Relaxed structures from a DFT study of these cases:
- MoF6 adsorbed on a full inhibitor layer of butanethiol (bound by BuSH → C4H9* + S* + ½ H2; 2.7 per nm²) on bare W(110)
- the reaction MoF6 → MoF5* + F* at a full inhibitor layer of butanethiol (bound by BuSH → C4H9* + S* + ½ H2; 2.7 per nm²) on bare W(110)
- the reaction [S]* + MoF6 → F* + [S]MoF5* at a full inhibitor layer of butanethiol (bound by BuSH → C4H9* + S* + ½ H2; 2.7 per nm²) on bare W(110)
- MoF6 adsorbed on a full inhibitor layer of butanethiol (bound by BuSH → C4H9* + S* + ½ H2; 2.7 per nm²), less one molecule per cell, on bare W(110)
- the reaction MoF6 → MoF5* + F* at a full inhibitor layer of butanethiol (bound by BuSH → C4H9* + S* + ½ H2; 2.7 per nm²), less one molecule per cell, on bare W(110)

They can include metastable forms and reference structures, such as a clean host or a free molecule. Learned potentials proposed many of the starting structures, and made any amorphous part.

A slab (C16F6H36MoS4W84), relaxed in r2SCAN+rVV10 with the first 42 atoms held:
147
Lattice="12.9382 0 0 -5.9863 11.47 0 0 0 25" pbc="T T F"
W 3.862 0.273 6
W 11.586 0.819 6
W 6.373 1.365 6
W 1.159 1.912 6
W 8.883 2.458 6
W 3.669 3.004 6
W -1.545 3.55 6
W 6.179 4.096 6
W 0.965 4.643 6
W 8.69 5.189 6
W 3.476 5.735 6
W -1.738 6.281 6
W 5.986 6.827 6
W 0.772 7.374 6
W 8.497 7.92 6
W 3.283 8.466 6
W -1.931 9.012 6
W 5.793 9.558 6
W 0.579 10.104 6
W -4.635 10.651 6
W 3.09 11.197 6
W 0 0 8.235
W 7.724 0.546 8.235
W 2.51 1.092 8.235
W 10.235 1.639 8.235
W 5.021 2.185 8.235
W -0.193 2.731 8.235
W 7.531 3.277 8.235
W 2.317 3.823 8.235
W 10.042 4.37 8.235
W 4.828 4.916 8.235
W -0.386 5.462 8.235
W 7.338 6.008 8.235
W 2.124 6.554 8.235
W -3.09 7.101 8.235
W 4.635 7.647 8.235
W -0.579 8.193 8.235
W 7.145 8.739 8.235
W 1.931 9.285 8.235
W -3.283 9.832 8.235
W 4.441 10.378 8.235
W -0.772 10.924 8.235
W 3.87 0.262 10.449
W -1.543 3.544 10.413
W 3.257 8.477 10.424
W 0.575 10.118 10.421
W 11.602 0.819 10.485
W 6.383 1.387 10.478
W 1.165 1.908 10.474
W 8.887 2.45 10.475
W 3.673 3.008 10.526
W 6.183 4.106 10.49
W 0.975 4.636 10.472
W 8.694 5.171 10.455
W 3.469 5.731 10.523
W -1.745 6.281 10.491
W 5.954 6.821 10.451
W 0.766 7.368 10.472
W 8.477 7.908 10.505
W -1.955 9.004 10.481
W 5.805 9.56 10.482
W -4.628 10.657 10.528
W 3.099 11.207 10.459
W 7.809 0.505 12.616
W 5.103 2.159 12.646
W -0.205 2.786 12.595
W 10.029 4.287 12.586
W -0.428 5.458 12.649
W 7.321 5.934 12.632
W -0.571 8.287 12.627
W 1.912 9.258 12.58
W 4.461 10.425 12.616
W -0.779 10.903 12.594
W 2.654 1.064 12.683
W 10.277 1.628 12.716
W 2.343 3.808 12.719
W 4.81 4.929 12.742
W 2.093 6.596 12.685
W 4.547 7.731 12.653
W 7.093 8.686 12.655
W 0.096 0.021 12.754
W 7.547 3.221 12.763
W -3.074 7.085 12.75
W -3.363 9.755 12.773
C 9.462 0.273 14.349
C 4.479 0.871 14.364
S 1.088 1.903 14.371
F 3.581 4.299 14.401
S 8.936 5.533 14.396
S 5.941 6.841 14.363
S -1.229 6.912 14.422
C 2.704 7.953 14.417
C -5.021 9.905 14.446
H 8.362 0.166 14.624
H 3.388 0.72 14.613
H 1.722 5.944 14.604
H 2.196 8.948 14.633
H 3.888 10.705 14.594
H -1.115 11.291 14.593
H -2.764 9.835 14.725
H -5.61 10.835 14.706
H 10.674 2.09 14.795
H 3.734 8.117 14.788
F 7.701 3.091 14.88
H 7.261 9.11 14.857
H 5.166 2.816 15.155
C 2.022 6.868 15.231
C 10.106 1.25 15.322
C -3.754 9.934 15.303
C 5.043 1.772 15.485
H 1.041 7.22 15.558
H 11.826 0.044 15.714
H 6.05 1.427 15.733
H -3.659 10.92 15.77
H 9.327 1.779 15.862
H -3.779 7.862 15.872
H 3.796 5.969 16.08
C 11.073 0.588 16.294
F 6.468 4.853 16.325
H 3.146 2.115 16.435
F 10.082 3.899 16.417
H 1.926 4.336 16.403
Mo 8.285 4.43 16.367
C 2.812 6.309 16.408
C -3.705 8.836 16.361
H -1.549 8.869 16.59
C 4.143 1.762 16.721
H -0.665 2.341 16.729
H 4.522 11.299 16.849
H 4.026 0.721 17.049
H -4.593 8.935 16.993
C 2.055 5.178 17.088
H 2.976 7.136 17.11
C -2.447 8.906 17.213
C 11.738 1.553 17.262
H 1.061 5.503 17.408
F 8.021 3.002 17.6
H 4.773 3.655 17.556
F 8.513 5.794 17.629
H -2.416 9.828 17.799
H -0.487 1.024 17.897
H 10.998 2.036 17.9
C 4.691 2.61 17.858
H -2.41 8.063 17.904
H 2.591 4.816 17.965
H 5.689 2.281 18.152
H 4.04 2.554 18.732

A slab (C16F6H36MoS4W84, net moment 1.9 μB), relaxed in r2SCAN+rVV10 with the first 42 atoms held:
147
Lattice="12.9382 0 0 -5.9863 11.47 0 0 0 25" pbc="T T F"
W 3.862 0.273 6
W 11.586 0.819 6
W 6.373 1.365 6
W 1.159 1.912 6
W 8.883 2.458 6
W 3.669 3.004 6
W -1.545 3.55 6
W 6.179 4.096 6
W 0.965 4.643 6
W 8.69 5.189 6
W 3.476 5.735 6
W -1.738 6.281 6
W 5.986 6.827 6
W 0.772 7.374 6
W 8.497 7.92 6
W 3.283 8.466 6
W -1.931 9.012 6
W 5.793 9.558 6
W 0.579 10.104 6
W -4.635 10.651 6
W 3.09 11.197 6
W 0 0 8.235
W 7.724 0.546 8.235
W 2.51 1.092 8.235
W 10.235 1.639 8.235
W 5.021 2.185 8.235
W -0.193 2.731 8.235
W 7.531 3.277 8.235
W 2.317 3.823 8.235
W 10.042 4.37 8.235
W 4.828 4.916 8.235
W -0.386 5.462 8.235
W 7.338 6.008 8.235
W 2.124 6.554 8.235
W -3.09 7.101 8.235
W 4.635 7.647 8.235
W -0.579 8.193 8.235
W 7.145 8.739 8.235
W 1.931 9.285 8.235
W -3.283 9.832 8.235
W 4.441 10.378 8.235
W -0.772 10.924 8.235
W 3.872 0.262 10.448
W -1.541 3.541 10.406
W 5.95 6.824 10.445
W 3.254 8.476 10.426
W 0.575 10.118 10.421
W 11.603 0.816 10.483
W 6.385 1.391 10.481
W 1.165 1.907 10.47
W 8.885 2.452 10.478
W 3.673 3.009 10.526
W 6.183 4.107 10.492
W 0.973 4.635 10.471
W 8.693 5.169 10.459
W 3.466 5.731 10.521
W -1.746 6.278 10.493
W 0.764 7.367 10.474
W 8.475 7.907 10.506
W -1.955 9.003 10.481
W 5.804 9.558 10.483
W -4.627 10.656 10.528
W 3.099 11.207 10.46
W 7.812 0.508 12.613
W 5.104 2.16 12.644
W -0.207 2.784 12.587
W 10.039 4.277 12.582
W 7.289 5.945 12.626
W -0.576 8.284 12.628
W 1.913 9.259 12.581
W 4.46 10.422 12.615
W -0.777 10.904 12.595
W 2.658 1.062 12.682
W 10.28 1.624 12.714
W 2.337 3.807 12.716
W 4.803 4.923 12.743
W -0.432 5.455 12.652
W 2.093 6.596 12.686
W -3.086 7.079 12.749
W 4.549 7.717 12.66
W 7.089 8.684 12.663
W 0.1 0.023 12.751
W 7.546 3.236 12.794
W -3.364 9.75 12.775
C 9.463 0.281 14.35
C 4.472 0.877 14.359
S 1.091 1.914 14.362
F 3.583 4.295 14.392
S 8.91 5.477 14.352
S -1.244 6.904 14.42
S 6.004 6.949 14.379
C 2.71 7.952 14.415
C -5.013 9.923 14.44
H 8.365 0.18 14.629
H 3.373 0.708 14.583
H 1.723 5.944 14.6
H 2.203 8.948 14.63
H 3.891 10.718 14.605
H -1.122 11.293 14.582
H -2.758 9.821 14.724
H -5.592 10.858 14.705
H 10.675 2.114 14.758
H 3.738 8.114 14.791
H 7.261 9.133 14.845
F 7.63 3.017 14.886
H 5.107 2.8 15.241
C 2.028 6.866 15.228
C 10.113 1.276 15.302
C -3.749 9.929 15.301
C 4.988 1.747 15.529
H 1.049 7.221 15.56
H 11.845 0.088 15.694
H 5.989 1.404 15.801
H 9.343 1.822 15.834
H -3.641 10.91 15.773
H -3.801 7.853 15.852
H 3.808 5.964 16.069
F 6.173 4.746 16.192
C 11.095 0.637 16.274
H 3.058 2.048 16.419
H 1.944 4.327 16.397
Mo 8.035 4.399 16.431
C 2.825 6.304 16.399
C -3.719 8.822 16.351
F 9.849 3.852 16.554
H -1.565 8.826 16.598
C 4.042 1.679 16.73
H -0.675 2.422 16.664
H 4.556 11.354 16.849
H 3.909 0.624 17.004
H -4.612 8.924 16.977
C 2.071 5.171 17.081
H 2.99 7.129 17.103
C 11.764 1.625 17.216
C -2.468 8.872 17.213
H 1.077 5.493 17.403
F 7.633 2.97 17.629
F 8.212 5.845 17.591
H 4.696 3.512 17.67
H -0.43 1.119 17.834
H -2.43 9.792 17.802
H 11.031 2.096 17.87
C 4.536 2.466 17.932
H -2.447 8.028 17.902
H 2.611 4.812 17.956
H 5.49 2.081 18.292
H 3.811 2.417 18.747

A slab (C16FH36S3W84), relaxed in r2SCAN+rVV10 with the first 42 atoms held:
140
Lattice="12.9382 0 0 -5.9863 11.47 0 0 0 25" pbc="T T F"
W 3.862 0.273 6
W 11.586 0.819 6
W 6.373 1.365 6
W 1.159 1.912 6
W 8.883 2.458 6
W 3.669 3.004 6
W -1.545 3.55 6
W 6.179 4.096 6
W 0.965 4.643 6
W 8.69 5.189 6
W 3.476 5.735 6
W -1.738 6.281 6
W 5.986 6.827 6
W 0.772 7.374 6
W 8.497 7.92 6
W 3.283 8.466 6
W -1.931 9.012 6
W 5.793 9.558 6
W 0.579 10.104 6
W -4.635 10.651 6
W 3.09 11.197 6
W 0 0 8.235
W 7.724 0.546 8.235
W 2.51 1.092 8.235
W 10.235 1.639 8.235
W 5.021 2.185 8.235
W -0.193 2.731 8.235
W 7.531 3.277 8.235
W 2.317 3.823 8.235
W 10.042 4.37 8.235
W 4.828 4.916 8.235
W -0.386 5.462 8.235
W 7.338 6.008 8.235
W 2.124 6.554 8.235
W -3.09 7.101 8.235
W 4.635 7.647 8.235
W -0.579 8.193 8.235
W 7.145 8.739 8.235
W 1.931 9.285 8.235
W -3.283 9.832 8.235
W 4.441 10.378 8.235
W -0.772 10.924 8.235
W 0.989 4.637 10.443
W 8.71 5.188 10.448
W 0.565 10.1 10.449
W 3.866 0.265 10.471
W 11.582 0.825 10.47
W 6.37 1.358 10.464
W 1.168 1.909 10.482
W 8.889 2.454 10.473
W 3.695 3.005 10.511
W -1.556 3.545 10.456
W 6.193 4.098 10.477
W 3.489 5.753 10.491
W -1.742 6.281 10.465
W 5.97 6.811 10.495
W 0.763 7.372 10.479
W 8.47 7.931 10.472
W 3.264 8.464 10.456
W -1.943 9.001 10.489
W 5.784 9.552 10.48
W -4.631 10.658 10.494
W 3.083 11.199 10.47
W 7.782 0.513 12.634
W -0.17 2.7 12.633
W 7.571 3.292 12.59
W 2.351 3.882 12.613
W 10.037 4.377 12.638
W -0.355 5.431 12.586
W 7.345 5.964 12.647
W -3.16 7.114 12.64
W 1.887 9.241 12.608
W 4.424 10.428 12.623
W -0.794 10.883 12.612
W 2.579 1.09 12.698
W 10.272 1.668 12.721
W 5.114 2.162 12.684
W 2.097 6.559 12.718
W 4.557 7.719 12.705
W -0.644 8.206 12.67
W 7.1 8.725 12.677
W 6.971 11.43 12.652
W 4.808 4.865 12.84
W -3.37 9.782 12.769
C 9.447 0.383 14.395
C 4.515 0.83 14.399
S 1.451 2.498 14.406
S -1.711 6.276 14.356
S 6.224 7.137 14.4
C 2.691 7.915 14.447
C -5.043 10.076 14.454
H 10.588 2.311 14.617
H -1.087 11.259 14.643
H 8.347 0.259 14.658
H 5.596 2.754 14.699
H 1.735 5.902 14.652
H 2.222 8.931 14.651
H -2.769 9.953 14.664
H 3.922 10.867 14.701
H -5.546 11.069 14.668
H 3.46 0.786 14.75
F 4.616 4.718 14.759
H 3.723 8.036 14.835
H 7.209 9.338 14.904
C 10.033 1.502 15.244
C 5.271 1.83 15.272
C 1.943 6.865 15.256
C -3.751 10.026 15.268
H 0.939 7.225 15.495
H 6.226 1.383 15.564
H 9.223 2.093 15.681
H -3.866 7.93 15.709
H 11.854 0.534 15.791
H -3.607 10.976 15.791
H 3.614 2.872 16.149
H 3.668 6.043 16.235
H -1.515 8.697 16.198
C -3.671 8.862 16.249
C 11.057 1.094 16.291
H -0.837 2.989 16.307
C 4.501 2.333 16.488
H 1.801 4.396 16.536
C 2.666 6.378 16.508
H 5.698 4.101 16.814
C -2.315 8.805 16.937
H 10.578 0.407 16.998
C 11.634 2.301 17.016
H -4.473 8.978 16.986
H 4.152 1.459 17.053
C 1.9 5.259 17.199
H 2.776 7.238 17.179
C 5.357 3.227 17.372
H 10.852 2.847 17.549
H 0.892 5.581 17.476
H -2.125 9.716 17.51
H -2.253 7.956 17.619
H -0.544 2.006 17.741
H 6.236 2.69 17.741
H 2.41 4.931 18.106
H 4.795 3.577 18.24

A molecule (F5MoS, net moment 1 μB), relaxed in r2SCAN+rVV10:
7
F5MoS
S -0.147 1.557 -1.541
Mo 0.034 -0.05 0.1
F -0.316 -1.685 0.898
F 1.131 1.197 0.897
F 1.612 -0.839 -0.407
F -1.23 0.581 1.273
F -1.083 -0.762 -1.22

A slab (C12F6H27MoS3W84), relaxed in r2SCAN+rVV10 with the first 42 atoms held:
133
Lattice="12.9382 0 0 -5.9863 11.47 0 0 0 25" pbc="T T F"
W 3.862 0.273 6
W 11.586 0.819 6
W 6.373 1.365 6
W 1.159 1.912 6
W 8.883 2.458 6
W 3.669 3.004 6
W -1.545 3.55 6
W 6.179 4.096 6
W 0.965 4.643 6
W 8.69 5.189 6
W 3.476 5.735 6
W -1.738 6.281 6
W 5.986 6.827 6
W 0.772 7.374 6
W 8.497 7.92 6
W 3.283 8.466 6
W -1.931 9.012 6
W 5.793 9.558 6
W 0.579 10.104 6
W -4.635 10.651 6
W 3.09 11.197 6
W 0 0 8.235
W 7.724 0.546 8.235
W 2.51 1.092 8.235
W 10.235 1.639 8.235
W 5.021 2.185 8.235
W -0.193 2.731 8.235
W 7.531 3.277 8.235
W 2.317 3.823 8.235
W 10.042 4.37 8.235
W 4.828 4.916 8.235
W -0.386 5.462 8.235
W 7.338 6.008 8.235
W 2.124 6.554 8.235
W -3.09 7.101 8.235
W 4.635 7.647 8.235
W -0.579 8.193 8.235
W 7.145 8.739 8.235
W 1.931 9.285 8.235
W -3.283 9.832 8.235
W 4.441 10.378 8.235
W -0.772 10.924 8.235
W -1.55 3.549 10.419
W 5.963 6.821 10.433
W 0.584 10.12 10.438
W 3.883 0.26 10.453
W 11.603 0.823 10.477
W 6.395 1.364 10.472
W 1.166 1.904 10.473
W 8.876 2.461 10.482
W 3.65 3.019 10.467
W 6.174 4.098 10.493
W 0.96 4.637 10.47
W 8.67 5.184 10.493
W 3.466 5.728 10.505
W -1.754 6.283 10.498
W 0.77 7.37 10.478
W 8.491 7.919 10.49
W 3.283 8.464 10.459
W -1.938 9.014 10.493
W 5.811 9.564 10.472
W -4.625 10.663 10.495
W 3.109 11.201 10.468
W 7.824 0.473 12.612
W 2.615 1.098 12.628
W 5.083 2.126 12.636
W -0.228 2.806 12.607
W 10.028 4.288 12.611
W -0.551 8.26 12.621
W 7.116 8.697 12.606
W 1.946 9.234 12.615
W 4.491 10.427 12.625
W 0.076 0.026 12.737
W 10.27 1.642 12.709
W 2.327 3.793 12.677
W 4.796 4.93 12.688
W -0.436 5.461 12.667
W 7.221 6.005 12.651
W 2.099 6.586 12.672
W -3.119 7.059 12.748
W 4.623 7.674 12.66
W -3.304 9.839 12.728
W 7.524 3.28 12.822
W -0.733 10.902 12.757
S 1.12 1.875 14.347
F 3.523 4.383 14.314
C 9.477 0.342 14.361
S 8.792 5.407 14.357
S -1.277 6.918 14.422
C 2.855 7.897 14.356
C -5.006 9.917 14.355
H 10.735 2.177 14.624
H 2.447 8.918 14.64
H -2.746 9.91 14.635
H 3.969 10.816 14.641
H 8.405 0.204 14.665
H 1.825 5.942 14.666
H 3.951 7.984 14.651
H 7.327 9.029 14.703
H 7.265 10.783 14.668
F 7.353 2.842 14.78
F -0.777 10.995 14.783
Mo 5.485 1.653 15.087
C 10.092 1.428 15.229
C -3.746 10.012 15.208
C 2.2 6.849 15.251
H 9.294 2.053 15.633
H -3.644 11.022 15.61
H 1.271 7.26 15.655
H 11.758 0.243 15.88
F 6.954 0.752 15.913
F 3.823 1.24 15.86
H 4.055 5.989 15.928
H -3.707 7.969 15.884
F 5.241 3.274 15.955
C 11.013 0.911 16.328
C -3.646 8.972 16.319
C 3.109 6.325 16.36
H -1.488 9.017 16.493
H 11.567 1.749 16.759
H 2.652 5.44 16.809
H 3.867 8.264 16.997
H -4.523 9.094 16.965
H 3.682 10.807 16.997
C -2.368 9.135 17.128
C 10.223 0.183 17.409
C 3.356 7.393 17.418
H -2.316 10.129 17.577
H 9.494 0.849 17.873
H 2.419 7.741 17.862
H -2.316 8.393 17.925
H 3.984 7.002 18.219
H 4.9 11.273 18.187

A slab (C12F6H27MoS3W84), relaxed in r2SCAN+rVV10 with the first 42 atoms held:
133
Lattice="12.9382 0 0 -5.9863 11.47 0 0 0 25" pbc="T T F"
W 3.862 0.273 6
W 11.586 0.819 6
W 6.373 1.365 6
W 1.159 1.912 6
W 8.883 2.458 6
W 3.669 3.004 6
W -1.545 3.55 6
W 6.179 4.096 6
W 0.965 4.643 6
W 8.69 5.189 6
W 3.476 5.735 6
W -1.738 6.281 6
W 5.986 6.827 6
W 0.772 7.374 6
W 8.497 7.92 6
W 3.283 8.466 6
W -1.931 9.012 6
W 5.793 9.558 6
W 0.579 10.104 6
W -4.635 10.651 6
W 3.09 11.197 6
W 0 0 8.235
W 7.724 0.546 8.235
W 2.51 1.092 8.235
W 10.235 1.639 8.235
W 5.021 2.185 8.235
W -0.193 2.731 8.235
W 7.531 3.277 8.235
W 2.317 3.823 8.235
W 10.042 4.37 8.235
W 4.828 4.916 8.235
W -0.386 5.462 8.235
W 7.338 6.008 8.235
W 2.124 6.554 8.235
W -3.09 7.101 8.235
W 4.635 7.647 8.235
W -0.579 8.193 8.235
W 7.145 8.739 8.235
W 1.931 9.285 8.235
W -3.283 9.832 8.235
W 4.441 10.378 8.235
W -0.772 10.924 8.235
W -1.55 3.549 10.419
W 5.962 6.822 10.434
W 0.585 10.119 10.44
W 3.885 0.259 10.451
W 11.602 0.822 10.477
W 6.397 1.363 10.472
W 1.166 1.903 10.472
W 8.876 2.46 10.482
W 3.65 3.018 10.464
W 6.175 4.098 10.491
W 0.96 4.637 10.47
W 8.67 5.185 10.492
W 3.465 5.728 10.504
W -1.754 6.283 10.499
W 0.77 7.37 10.478
W 8.49 7.92 10.49
W 3.283 8.464 10.461
W -1.938 9.013 10.493
W 5.81 9.565 10.473
W -4.626 10.662 10.495
W 3.11 11.201 10.471
W 7.824 0.471 12.614
W 2.617 1.096 12.623
W 5.083 2.128 12.633
W -0.229 2.804 12.606
W 10.028 4.29 12.61
W -0.551 8.26 12.621
W 7.115 8.697 12.607
W 1.946 9.234 12.618
W 4.492 10.427 12.628
W 0.077 0.028 12.737
W 10.267 1.644 12.71
W 2.326 3.791 12.672
W 4.798 4.93 12.685
W -0.438 5.46 12.667
W 7.221 6.006 12.652
W 2.095 6.586 12.673
W -3.12 7.058 12.748
W 4.622 7.673 12.662
W -3.304 9.839 12.728
W 7.524 3.28 12.817
W -0.733 10.903 12.759
S 1.139 1.889 14.342
F 3.531 4.391 14.306
C 9.491 0.343 14.376
S 8.79 5.407 14.358
S -1.281 6.918 14.421
C 2.851 7.887 14.369
C -5.005 9.919 14.356
H 10.656 2.251 14.605
H 1.78 5.942 14.641
H 2.446 8.91 14.649
H -2.746 9.911 14.634
H 8.419 0.195 14.672
H 3.942 7.96 14.676
H 7.327 9.031 14.705
H 3.996 10.831 14.668
H 7.265 10.785 14.669
F 7.347 2.848 14.779
F -0.787 11.003 14.782
Mo 5.482 1.663 15.084
C 10.073 1.459 15.226
C 2.163 6.844 15.24
C -3.745 10.014 15.207
H 9.255 2.05 15.639
H 1.228 7.26 15.624
H -3.641 11.024 15.609
H 11.869 0.459 15.836
F 6.948 0.755 15.905
F 3.821 1.255 15.865
F 5.239 3.288 15.948
H -3.706 7.971 15.883
H 3.985 5.95 15.966
C 11.062 1.037 16.3
C -3.643 8.973 16.318
H -0.816 2.927 16.361
H 2.177 4.279 16.391
C 3.021 6.271 16.364
H -1.484 9.017 16.487
H 10.542 0.363 16.989
C 11.63 2.235 17.048
H -4.518 9.096 16.967
C 2.339 5.113 17.077
H 3.216 7.09 17.067
C -2.363 9.136 17.124
H 1.371 5.416 17.487
H 10.837 2.782 17.562
H -2.309 10.13 17.572
H -0.572 1.925 17.791
H 2.956 4.745 17.897
H -2.309 8.394 17.921

A slab (C12F6H27MoS3W84), relaxed in r2SCAN+rVV10 with the first 42 atoms held:
133
Lattice="12.9382 0 0 -5.9863 11.47 0 0 0 25" pbc="T T F"
W 3.862 0.273 6
W 11.586 0.819 6
W 6.373 1.365 6
W 1.159 1.912 6
W 8.883 2.458 6
W 3.669 3.004 6
W -1.545 3.55 6
W 6.179 4.096 6
W 0.965 4.643 6
W 8.69 5.189 6
W 3.476 5.735 6
W -1.738 6.281 6
W 5.986 6.827 6
W 0.772 7.374 6
W 8.497 7.92 6
W 3.283 8.466 6
W -1.931 9.012 6
W 5.793 9.558 6
W 0.579 10.104 6
W -4.635 10.651 6
W 3.09 11.197 6
W 0 0 8.235
W 7.724 0.546 8.235
W 2.51 1.092 8.235
W 10.235 1.639 8.235
W 5.021 2.185 8.235
W -0.193 2.731 8.235
W 7.531 3.277 8.235
W 2.317 3.823 8.235
W 10.042 4.37 8.235
W 4.828 4.916 8.235
W -0.386 5.462 8.235
W 7.338 6.008 8.235
W 2.124 6.554 8.235
W -3.09 7.101 8.235
W 4.635 7.647 8.235
W -0.579 8.193 8.235
W 7.145 8.739 8.235
W 1.931 9.285 8.235
W -3.283 9.832 8.235
W 4.441 10.378 8.235
W -0.772 10.924 8.235
W -1.545 3.546 10.414
W 5.945 6.811 10.449
W 0.577 10.124 10.437
W 3.877 0.27 10.454
W 11.601 0.818 10.476
W 6.39 1.387 10.468
W 1.18 1.92 10.49
W 8.887 2.454 10.479
W 3.681 3.021 10.484
W 6.18 4.086 10.496
W 0.964 4.63 10.461
W 8.667 5.189 10.496
W 3.446 5.719 10.498
W -1.752 6.281 10.491
W 0.765 7.375 10.486
W 8.487 7.917 10.479
W 3.276 8.468 10.461
W -1.951 9.004 10.478
W 5.807 9.559 10.464
W -4.623 10.655 10.491
W 3.106 11.2 10.474
W 7.777 0.486 12.612
W 2.569 1.131 12.604
W -0.235 2.778 12.603
W 10.069 4.284 12.607
W -0.429 5.463 12.649
W 2.117 6.587 12.643
W 4.626 7.723 12.617
W -0.559 8.276 12.636
W 7.128 8.665 12.599
W 1.918 9.239 12.63
W 4.48 10.434 12.643
W -0.748 10.916 12.558
W 10.254 1.634 12.701
W 5.062 2.178 12.711
W 7.287 5.995 12.661
W -3.094 7.083 12.737
W -3.315 9.814 12.748
W -5.956 11.444 12.734
W 7.549 3.23 12.762
W 2.29 3.868 12.848
W 4.795 4.885 12.795
S 0.94 1.607 14.329
S 8.91 5.479 14.344
C 9.43 0.357 14.387
S -1.242 6.897 14.418
C 2.844 7.915 14.371
C -5.005 9.841 14.384
H 10.69 2.193 14.644
H 2.521 8.987 14.593
H -2.735 10.029 14.636
H 8.337 0.249 14.668
F 2.251 4.078 14.736
H 3.93 7.949 14.678
H 7.374 8.929 14.736
H 7.231 10.676 14.678
H 3.888 10.831 14.69
F 5.138 1.834 14.786
F 4.567 5.551 14.792
F 7.48 2.957 14.881
Mo 5.64 3.808 14.992
H 1.895 6.024 14.969
C -3.745 10.012 15.222
C 10.058 1.445 15.252
C 2.08 7.04 15.372
H 1.091 7.482 15.504
H -3.732 11.02 15.648
H 9.277 2.083 15.664
H 11.773 0.326 15.892
H -3.567 7.967 15.862
F 6.684 5.006 16.002
F 4.275 3.537 16.247
C 10.994 0.948 16.344
C -3.541 8.964 16.31
H -1.383 9.13 16.38
H -0.755 2.758 16.47
H 3.759 6.484 16.614
C 2.748 6.87 16.738
H 10.416 0.297 17.01
H -4.391 9.027 16.997
C 11.614 2.097 17.127
C -2.236 9.182 17.061
H 1.907 4.935 17.182
H 2.828 7.863 17.198
H -2.22 10.161 17.547
H 10.841 2.695 17.615
C 1.938 5.933 17.623
H 0.911 6.289 17.741
H -2.096 8.42 17.829
H -0.645 1.728 17.896
H 2.383 5.849 18.615

A slab (C12F6H27MoS3W84), relaxed in r2SCAN+rVV10 with the first 42 atoms held:
133
Lattice="12.9382 0 0 -5.9863 11.47 0 0 0 25" pbc="T T F"
W 3.862 0.273 6
W 11.586 0.819 6
W 6.373 1.365 6
W 1.159 1.912 6
W 8.883 2.458 6
W 3.669 3.004 6
W -1.545 3.55 6
W 6.179 4.096 6
W 0.965 4.643 6
W 8.69 5.189 6
W 3.476 5.735 6
W -1.738 6.281 6
W 5.986 6.827 6
W 0.772 7.374 6
W 8.497 7.92 6
W 3.283 8.466 6
W -1.931 9.012 6
W 5.793 9.558 6
W 0.579 10.104 6
W -4.635 10.651 6
W 3.09 11.197 6
W 0 0 8.235
W 7.724 0.546 8.235
W 2.51 1.092 8.235
W 10.235 1.639 8.235
W 5.021 2.185 8.235
W -0.193 2.731 8.235
W 7.531 3.277 8.235
W 2.317 3.823 8.235
W 10.042 4.37 8.235
W 4.828 4.916 8.235
W -0.386 5.462 8.235
W 7.338 6.008 8.235
W 2.124 6.554 8.235
W -3.09 7.101 8.235
W 4.635 7.647 8.235
W -0.579 8.193 8.235
W 7.145 8.739 8.235
W 1.931 9.285 8.235
W -3.283 9.832 8.235
W 4.441 10.378 8.235
W -0.772 10.924 8.235
W 3.884 0.26 10.442
W -1.544 3.539 10.422
W 5.956 6.824 10.441
W 0.58 10.117 10.444
W 11.593 0.819 10.477
W 6.388 1.384 10.468
W 1.165 1.902 10.467
W 8.878 2.455 10.481
W 3.675 3.013 10.482
W 6.175 4.094 10.502
W 0.97 4.635 10.474
W 8.674 5.192 10.484
W 3.467 5.738 10.482
W -1.749 6.279 10.5
W 0.771 7.369 10.486
W 8.487 7.924 10.484
W 3.277 8.462 10.473
W -1.95 8.994 10.483
W 5.802 9.564 10.473
W -4.629 10.655 10.49
W 3.101 11.201 10.48
W 7.785 0.491 12.626
W 2.575 1.088 12.594
W -0.249 2.767 12.619
W 2.316 3.833 12.636
W 10.052 4.278 12.601
W 7.26 6.044 12.623
W 4.62 7.676 12.645
W -0.555 8.257 12.644
W 7.125 8.72 12.624
W 1.928 9.225 12.636
W 4.474 10.428 12.643
W -0.741 10.907 12.565
W 0.043 0.006 12.709
W 10.25 1.631 12.724
W 5.031 2.157 12.661
W 7.532 3.285 12.745
W 4.816 4.884 12.73
W -0.437 5.46 12.662
W 2.121 6.536 12.723
W -3.119 7.067 12.749
W -3.309 9.823 12.743
S 1.346 2.188 14.345
S 8.792 5.393 14.336
C 9.428 0.367 14.415
S -1.293 6.896 14.428
C 2.868 7.873 14.396
C -5.012 9.967 14.4
H 10.578 2.289 14.614
H 1.751 5.933 14.617
H 2.473 8.914 14.635
H -2.73 10.018 14.637
H 8.335 0.241 14.684
H 3.938 7.916 14.743
H 7.269 10.849 14.69
H 3.905 10.856 14.727
F 4.937 2.108 14.792
H 7.327 9.099 14.785
F 7.25 3.036 14.852
F 5.006 4.647 14.851
C 10.023 1.492 15.249
C 2.075 6.878 15.221
C -3.732 10.076 15.227
H 1.114 7.326 15.482
H -3.654 11.087 15.638
H 9.219 2.089 15.684
H 11.845 0.518 15.804
H -3.658 8.031 15.881
Mo 5.734 3.282 16.16
H 3.701 5.847 16.185
C 11.049 1.088 16.296
H -0.847 2.987 16.296
C -3.586 9.029 16.325
H -1.423 9.097 16.405
H 1.666 4.419 16.481
C 2.745 6.295 16.457
H 10.565 0.412 17.01
C 11.627 2.301 17.01
F 6.684 4.636 16.978
H -4.436 9.137 17.008
F 6.378 1.827 17.145
C 1.841 5.277 17.136
H 2.959 7.129 17.135
C -2.276 9.189 17.082
F 4.174 3.338 17.183
H 0.871 5.719 17.381
H 10.845 2.849 17.54
H -2.218 10.166 17.566
H -0.55 2.01 17.735
H -2.174 8.423 17.852
H 2.292 4.898 18.052
